Relaxed structures: monolayer MoSSe (Se side down) on Tl(0001)

The learned potential PET-MAD placed the sheet on the contact. DFT then relaxed the sheet and the contact's outer planes.

The sheet on a slab of the contact (Mo19S19Se19Tl64), relaxed in r2SCAN+rVV10:
121
Lattice="-1.6183 -14.0151 0 11.3283 -8.4091 0 0 0 28.8848" pbc="T T F"
Tl 8.901 -20.555 7.271
Tl 6.069 -18.453 7.271
Tl 9.305 -17.052 7.271
Tl 3.237 -16.351 7.271
Tl 6.473 -14.949 7.271
Tl 0.405 -14.249 7.271
Tl 9.71 -13.548 7.271
Tl 3.641 -12.847 7.271
Tl 6.878 -11.446 7.271
Tl 0.809 -10.745 7.271
Tl 10.115 -10.044 7.271
Tl 4.046 -9.343 7.271
Tl 7.282 -7.942 7.271
Tl 1.214 -7.241 7.271
Tl 4.45 -5.84 7.271
Tl 1.618 -3.737 7.271
Tl 7.282 -16.818 9.973
Tl 4.45 -14.716 9.973
Tl 7.687 -13.314 9.973
Tl 1.618 -12.614 9.973
Tl 4.855 -11.212 9.973
Tl -1.214 -10.511 9.973
Tl 8.092 -9.811 9.973
Tl 2.023 -9.11 9.973
Tl 5.26 -7.708 9.973
Tl -0.809 -7.008 9.973
Tl 8.496 -6.307 9.973
Tl 2.427 -5.606 9.973
Tl 5.664 -4.204 9.973
Tl -0.405 -3.504 9.973
Tl 2.832 -2.102 9.973
Tl 0 0 9.973
Tl 8.901 -20.555 12.56
Tl 6.069 -18.453 12.56
Tl 9.305 -17.052 12.56
Tl 3.237 -16.351 12.56
Tl 6.473 -14.949 12.56
Tl 0.405 -14.249 12.56
Tl 9.71 -13.548 12.56
Tl 3.641 -12.847 12.56
Tl 6.878 -11.446 12.56
Tl 0.809 -10.745 12.56
Tl 10.115 -10.044 12.56
Tl 4.046 -9.343 12.56
Tl 7.282 -7.942 12.56
Tl 1.214 -7.241 12.56
Tl 4.45 -5.84 12.56
Tl 1.618 -3.737 12.56
Tl 10.517 -15.419 15.22
Tl 6.867 -20.311 15.271
Tl 7.283 -16.823 15.319
Tl 1.229 -16.12 15.268
Tl 4.441 -14.699 15.271
Tl 7.674 -13.33 15.321
Tl 1.605 -12.629 15.271
Tl 10.917 -11.916 15.321
Tl 4.863 -11.203 15.322
Tl -1.198 -10.517 15.32
Tl 8.102 -9.81 15.269
Tl 2.02 -9.106 15.321
Tl 11.312 -8.408 15.323
Tl 5.251 -7.721 15.268
Tl 2.418 -5.59 15.322
Tl 5.665 -4.218 15.323
Se 5.667 -18.238 18.517
Se 8.898 -18.234 18.518
Se 0.806 -15.428 18.527
Se 4.042 -15.44 18.527
Se 7.282 -15.429 18.519
Se -0.807 -12.628 18.514
Se 2.435 -12.631 18.527
Se 5.665 -12.633 18.513
Se 8.905 -12.629 18.518
Se 0.805 -9.83 18.519
Se 4.045 -9.824 18.517
Se 7.276 -9.828 18.526
Se 10.517 -9.83 18.517
Se -0.809 -7.025 18.534
Se 2.427 -7.028 18.517
Se 5.668 -7.019 18.526
Se 8.904 -7.03 18.526
Se 0.813 -4.224 18.519
Se 4.043 -4.221 18.514
Mo 8.903 -20.104 20.216
Mo 4.045 -17.308 20.218
Mo 7.282 -17.3 20.218
Mo -0.813 -14.496 20.218
Mo 2.427 -14.499 20.222
Mo 5.663 -14.498 20.218
Mo 8.899 -14.497 20.22
Mo 0.809 -11.698 20.218
Mo 4.051 -11.694 20.218
Mo 7.282 -11.699 20.216
Mo 10.522 -11.697 20.218
Mo -0.811 -8.896 20.22
Mo 2.426 -8.895 20.218
Mo 5.662 -8.891 20.22
Mo 8.9 -8.897 20.22
Mo 0.813 -6.09 20.22
Mo 4.044 -6.089 20.216
Mo 7.286 -6.089 20.22
Mo 2.429 -3.287 20.218
S 5.666 -18.236 21.741
S 8.899 -18.237 21.741
S 0.806 -15.432 21.741
S 4.046 -15.437 21.741
S 7.281 -15.432 21.741
S -0.809 -12.629 21.741
S 2.431 -12.629 21.741
S 5.666 -12.631 21.741
S 8.902 -12.629 21.741
S 0.809 -9.83 21.741
S 4.045 -9.827 21.741
S 7.28 -9.83 21.741
S 10.519 -9.829 21.741
S -0.809 -7.025 21.742
S 2.429 -7.026 21.741
S 5.664 -7.021 21.741
S 8.904 -7.026 21.741
S 0.812 -4.221 21.741
S 4.045 -4.222 21.741

The sheet on a slab of the contact (Mo19S19Se19Tl80), relaxed in r2SCAN+rVV10:
137
Lattice="-1.6183 -14.0151 0 11.3283 -8.4091 0 0 0 31.6692" pbc="T T F"
Tl 7.282 -16.818 7.405
Tl 4.45 -14.716 7.405
Tl 7.687 -13.314 7.405
Tl 1.618 -12.614 7.405
Tl 4.855 -11.212 7.405
Tl -1.214 -10.511 7.405
Tl 8.092 -9.811 7.405
Tl 2.023 -9.11 7.405
Tl 5.26 -7.708 7.405
Tl -0.809 -7.008 7.405
Tl 8.496 -6.307 7.405
Tl 2.427 -5.606 7.405
Tl 5.664 -4.204 7.405
Tl -0.405 -3.504 7.405
Tl 2.832 -2.102 7.405
Tl 0 0 7.405
Tl 8.901 -20.555 10.094
Tl 6.069 -18.453 10.094
Tl 9.305 -17.052 10.094
Tl 3.237 -16.351 10.094
Tl 6.473 -14.949 10.094
Tl 0.405 -14.249 10.094
Tl 9.71 -13.548 10.094
Tl 3.641 -12.847 10.094
Tl 6.878 -11.446 10.094
Tl 0.809 -10.745 10.094
Tl 10.115 -10.044 10.094
Tl 4.046 -9.343 10.094
Tl 7.282 -7.942 10.094
Tl 1.214 -7.241 10.094
Tl 4.45 -5.84 10.094
Tl 1.618 -3.737 10.094
Tl 7.282 -16.818 12.701
Tl 4.45 -14.716 12.701
Tl 7.687 -13.314 12.701
Tl 1.618 -12.614 12.701
Tl 4.855 -11.212 12.701
Tl -1.214 -10.511 12.701
Tl 8.092 -9.811 12.701
Tl 2.023 -9.11 12.701
Tl 5.26 -7.708 12.701
Tl -0.809 -7.008 12.701
Tl 8.496 -6.307 12.701
Tl 2.427 -5.606 12.701
Tl 5.664 -4.204 12.701
Tl -0.405 -3.504 12.701
Tl 2.832 -2.102 12.701
Tl 0 0 12.701
Tl 8.901 -20.555 15.327
Tl 6.069 -18.453 15.327
Tl 9.305 -17.052 15.327
Tl 3.237 -16.351 15.327
Tl 6.473 -14.949 15.327
Tl 0.405 -14.249 15.327
Tl 9.71 -13.548 15.327
Tl 3.641 -12.847 15.327
Tl 6.878 -11.446 15.327
Tl 0.809 -10.745 15.327
Tl 10.115 -10.044 15.327
Tl 4.046 -9.343 15.327
Tl 7.282 -7.942 15.327
Tl 1.214 -7.241 15.327
Tl 4.45 -5.84 15.327
Tl 1.618 -3.737 15.327
Tl 1.229 -16.116 18.023
Tl 4.439 -14.704 18.025
Tl 1.612 -12.63 18.024
Tl 8.099 -9.808 18.024
Tl 5.256 -7.718 18.023
Tl -0.81 -7.008 17.985
Tl 8.489 -6.3 18.025
Tl 7.288 -16.818 18.071
Tl 7.678 -13.328 18.071
Tl 10.92 -11.918 18.072
Tl 4.867 -11.205 18.072
Tl -1.199 -10.512 18.071
Tl 2.018 -9.105 18.072
Tl 11.315 -8.402 18.072
Tl 2.418 -5.594 18.072
Tl 5.663 -4.22 18.072
Se 5.664 -18.234 21.205
Se 8.895 -18.23 21.208
Se 0.804 -15.424 21.216
Se 4.039 -15.435 21.216
Se 7.28 -15.425 21.208
Se -0.81 -12.624 21.204
Se 2.431 -12.628 21.216
Se 5.663 -12.629 21.204
Se 8.902 -12.625 21.207
Se 0.803 -9.826 21.207
Se 4.043 -9.821 21.205
Se 7.274 -9.823 21.215
Se 10.514 -9.825 21.205
Se -0.812 -7.021 21.222
Se 2.424 -7.024 21.207
Se 5.665 -7.015 21.216
Se 8.901 -7.026 21.216
Se 0.811 -4.22 21.208
Se 4.041 -4.217 21.204
Mo 8.899 -20.1 22.906
Mo 4.045 -17.303 22.908
Mo 7.278 -17.296 22.908
Mo -0.816 -14.494 22.908
Mo 2.425 -14.495 22.913
Mo 5.66 -14.496 22.908
Mo 8.898 -14.493 22.91
Mo 0.808 -11.693 22.908
Mo 4.047 -11.689 22.908
Mo 7.281 -11.694 22.906
Mo 10.519 -11.692 22.908
Mo -0.812 -8.891 22.91
Mo 2.423 -8.892 22.908
Mo 5.659 -8.887 22.91
Mo 8.898 -8.893 22.91
Mo 0.809 -6.086 22.91
Mo 4.042 -6.085 22.906
Mo 7.284 -6.084 22.91
Mo 2.425 -3.282 22.908
S 5.663 -18.232 24.432
S 8.896 -18.233 24.43
S 0.803 -15.428 24.431
S 4.044 -15.433 24.432
S 7.278 -15.428 24.431
S -0.812 -12.625 24.429
S 2.428 -12.624 24.432
S 5.663 -12.627 24.429
S 8.9 -12.625 24.43
S 0.806 -9.825 24.431
S 4.042 -9.823 24.431
S 7.277 -9.825 24.431
S 10.517 -9.825 24.432
S -0.812 -7.021 24.432
S 2.426 -7.023 24.43
S 5.661 -7.017 24.431
S 8.901 -7.022 24.431
S 0.809 -4.217 24.43
S 4.042 -4.218 24.429
